Relaxed surfaces of VCrO4H2 (Pmn21)

Miller indices refer to the conventional cell with roughly a = 3.0 Å, b = 9.9 Å, c = 4.5 Å. A slab's termination, or an adsorbate's site, needn't be the most stable one. Unless it was free, the lattice is the bulk crystal's, which may come from another functional.

A (010) slab (4 Cr, 8 H, 16 O and 4 V atoms, net moment 20 μB), relaxed in r2SCAN+rVV10 with the first 16 atoms held:
32
Lattice="3.0227 0 0 0 4.481 0 0 0 33.1183" pbc="T T F"
O 0 3.561 12.247
H 0 2.623 12.626
Cr 1.511 0.19 13.068
O 0 1.338 13.591
O 1.511 3.578 14.68
Cr 0 2.43 15.203
H 1.511 0.383 15.645
O 1.511 1.32 16.024
O 0 3.151 17.094
H 0 4.092 17.366
V 1.511 2.027 18.002
O 0 0.942 18.584
O 1.511 3.183 19.501
V 0 4.267 20.083
H 1.511 1.851 20.72
O 1.511 0.911 20.991
H 0 3.511 6.539
O 0 2.673 7.009
V 1.511 2.085 8.223
O 0 1.009 8.79
O 1.511 3.234 9.642
V 0 4.306 10.264
H 1.511 1.877 10.954
O 1.511 0.931 11.185
O 0 3.561 22.06
H 0 2.621 22.416
Cr 1.511 0.18 22.899
O 0 1.325 23.396
O 1.511 3.584 24.493
Cr 0 2.406 24.955
H 1.511 0.528 25.636
O 1.511 1.488 25.829

A (010) slab (4 Cr, 8 H, 16 O and 4 V atoms, net moment 20 μB), relaxed in r2SCAN+rVV10:
32
Lattice="3.0227 0 0 0 4.481 0 0 0 33.0999" pbc="T T F"
O 1.511 3.646 7.308
H 1.511 0.073 7.713
Cr 0 2.596 8.01
O 1.511 1.479 8.612
O 0 3.215 9.796
H 0 4.169 10.08
V 1.511 2.001 10.581
O 0 0.914 11.161
O 1.511 3.146 12.119
V 0 4.242 12.692
H 1.511 1.832 13.297
O 1.511 0.893 13.586
O 0 3.552 14.667
H 0 2.612 15.045
Cr 1.511 0.182 15.482
O 0 1.332 16.003
O 1.511 3.572 17.097
Cr 0 2.423 17.618
H 1.511 0.372 18.055
O 1.511 1.311 18.433
O 0 3.134 19.514
H 0 4.072 19.803
V 1.511 2.002 20.407
O 0 0.905 20.981
O 1.511 3.155 21.939
V 0 4.242 22.519
H 1.511 1.928 23.02
O 1.511 0.974 23.304
O 0 3.719 24.488
Cr 1.511 0.356 25.09
H 0 2.314 25.387
O 0 1.405 25.792

A (101) slab (10 Cr, 20 H, 40 O and 10 V atoms, net moment 50 μB), relaxed in r2SCAN+rVV10 with the first 28 atoms held:
80
Lattice="5.4052 0 0 0 9.8145 0 0 0 26.8683" pbc="T T F"
H 0.69 1.677 11.326
H 3.392 8.137 11.326
V 3.538 1.041 11.424
V 0.835 8.774 11.424
O 1.793 0.459 12.071
O 4.496 9.356 12.071
O 4.824 4.363 12.292
O 2.121 5.452 12.292
Cr 3.027 3.84 12.903
Cr 0.324 5.975 12.903
H 0.484 3.398 13.011
H 3.187 6.417 13.011
O 3.625 1.948 13.306
O 0.922 7.866 13.306
O 1.262 3.019 13.535
O 3.964 6.796 13.535
H 4.404 1.677 13.832
H 1.702 8.137 13.832
V 1.847 1.041 13.93
V 4.55 8.774 13.93
O 0.103 0.459 14.577
O 2.806 9.356 14.577
O 3.133 4.363 14.798
O 0.431 5.452 14.798
Cr 1.337 3.84 15.409
Cr 4.039 5.975 15.409
H 4.199 3.398 15.517
H 1.497 6.417 15.517
O 2.732 4.406 7.414
O 0.03 5.409 7.414
H 3.385 3.697 7.637
H 0.682 6.117 7.637
Cr 0.965 3.804 8.03
Cr 3.667 6.011 8.03
O 1.536 1.922 8.148
O 4.239 7.893 8.148
H 2.389 1.655 8.539
H 5.091 8.159 8.539
O 4.674 2.975 8.563
O 1.971 6.839 8.563
V 5.274 1.136 8.976
V 2.571 8.679 8.976
O 3.531 0.469 9.509
O 0.828 9.345 9.509
O 1.099 4.337 9.845
O 3.801 5.477 9.845
Cr 4.688 3.816 10.375
Cr 1.986 5.999 10.375
H 2.164 3.384 10.527
H 4.867 6.431 10.527
O 5.307 1.942 10.817
O 2.604 7.872 10.817
O 2.946 3.011 11.045
O 0.243 6.804 11.045
O 1.937 1.959 15.825
O 4.64 7.856 15.825
O 4.976 3.002 16.029
O 2.274 6.813 16.029
H 2.715 1.698 16.355
H 0.013 8.116 16.355
V 0.166 1.046 16.458
V 2.869 8.768 16.458
O 3.832 0.47 17.101
O 1.129 9.344 17.101
O 1.365 4.41 17.311
O 4.068 5.405 17.311
Cr 4.959 3.792 17.81
Cr 2.256 6.022 17.81
H 2.548 3.28 18.244
H 5.251 6.534 18.244
O 0.244 1.98 18.368
O 2.946 7.835 18.368
O 3.389 2.944 18.622
O 0.686 6.87 18.622
V 3.819 0.947 18.939
H 1.02 1.707 18.898
H 3.722 8.108 18.898
V 1.117 8.867 18.939
O 2.184 0.403 19.54
O 4.886 9.411 19.54

A (111) slab (10 Cr, 20 H, 40 O and 10 V atoms, net moment 50 μB), relaxed in r2SCAN+rVV10 with the first 32 atoms held:
80
Lattice="5.4052 0 0 1.6904 10.1294 0 0 0 27.9213" pbc="T T F"
V 5.228 1.038 11.697
H 2.38 1.679 11.759
O 4.642 3.052 11.803
Cr 3.705 6.073 11.922
O 2.472 9.555 11.952
H 1.163 6.474 12.136
O 3.484 0.314 12.179
O 1.94 6.712 12.738
O 4.303 7.806 12.781
O 1.109 4.042 13.359
H 5.083 7.938 13.357
O 3.812 5.097 13.629
V 2.526 8.531 13.61
O 5.315 1.452 13.745
H 2.175 2.929 13.817
Cr 4.717 3.384 13.822
V 3.538 0.418 14.125
H 0.69 1.059 14.187
O 2.952 2.432 14.231
Cr 2.015 5.453 14.35
O 6.186 8.935 14.38
H 4.877 5.854 14.564
O 3.484 9.823 14.607
O 5.655 6.092 15.166
O 2.612 7.186 15.209
O 4.824 3.422 15.787
H 3.392 7.318 15.785
V 6.24 7.911 16.038
O 2.121 4.477 16.057
O 3.625 0.832 16.173
H 0.484 2.309 16.245
Cr 3.027 2.764 16.25
H 4.954 7.906 7.164
O 5.402 8.112 7.986
O 4.449 5.294 8.603
O 3.24 2.694 8.708
H 5.11 4.564 8.697
O 1.802 6.257 8.908
V 5.786 9.776 8.9
H 4.093 2.356 9.041
Cr 2.695 4.572 9.098
V 1.543 1.817 9.338
H 2.442 6.892 9.314
O 0.973 3.653 9.39
O 2.467 0.112 9.531
Cr 5.383 6.74 9.543
O 5.229 0.974 9.638
O 3.713 7.374 10.373
O 6.066 8.47 10.354
H 6.839 8.649 10.942
O 2.806 4.609 10.985
O 5.507 5.727 11.225
V 4.182 9.082 11.161
O 1.589 2.066 11.327
H 3.855 3.541 11.399
Cr 0.976 4.006 11.376
H 4.411 0.454 16.616
O 1.267 1.789 16.629
V 3.564 9.906 16.577
Cr 5.735 4.851 16.766
O 4.526 8.309 16.827
H 3.19 5.319 16.94
O 1.808 9.233 17.015
O 3.968 5.572 17.526
O 6.315 6.564 17.656
O 3.097 2.818 18.217
H 1.698 6.678 18.219
O 5.862 3.811 18.426
Cr 1.297 2.136 18.557
V 4.525 7.291 18.572
O 1.956 0.228 18.654
H 4.255 1.552 18.793
V 1.807 9.281 18.929
O 5.093 1.123 19.082
Cr 4.132 4.193 19.096
O 2.906 7.833 19.064
H 4.437 9.939 19.056
O 5.617 8.608 19.321
O 4.664 5.867 20.009
H 5.382 5.946 20.642

A (011) slab (6 Cr, 12 H, 24 O and 6 V atoms, net moment 30 μB), relaxed in r2SCAN+rVV10 with the first 20 atoms held:
48
Lattice="3.0227 0 0 0 10.7891 0 0 0 26.8041" pbc="T T F"
H 0 1.364 11.369
H 1.511 3.25 11.356
O 0 5.515 11.372
O 1.511 9.833 11.429
H 0 6.927 12.14
O 1.511 3.295 12.366
V 0 9.754 12.657
O 0 7.661 12.836
Cr 0 4.502 13.035
O 0 0.809 13.086
V 1.511 1.788 13.831
O 1.511 5.455 13.862
O 1.511 9.395 14.057
Cr 1.511 7.375 14.187
O 0 3.081 14.477
H 1.511 10.032 14.8
H 0 3.225 15.445
H 1.511 5.111 15.432
O 0 7.376 15.448
O 1.511 0.905 15.505
H 1.511 1.171 7.349
O 1.511 7.94 7.474
H 0 5.245 7.992
O 1.511 1.49 8.255
V 0 7.963 8.445
O 0 5.85 8.751
Cr 0 2.711 8.978
O 0 9.756 8.993
O 1.511 3.655 9.784
V 1.511 10.706 9.754
O 1.511 7.563 9.953
Cr 1.511 5.555 10.115
O 0 1.163 10.412
H 1.511 8.201 10.693
H 0 8.838 16.174
O 1.511 5.179 16.439
V 0 0.8 16.764
O 0 9.551 16.873
Cr 0 6.407 17.1
O 0 2.649 17.23
V 1.511 3.733 17.818
O 1.511 7.313 17.874
O 1.511 0.45 18.163
Cr 1.511 9.141 18.316
O 0 4.963 18.616
H 1.511 0.772 19.068
O 0 9.183 19.354
H 0 5.415 19.465
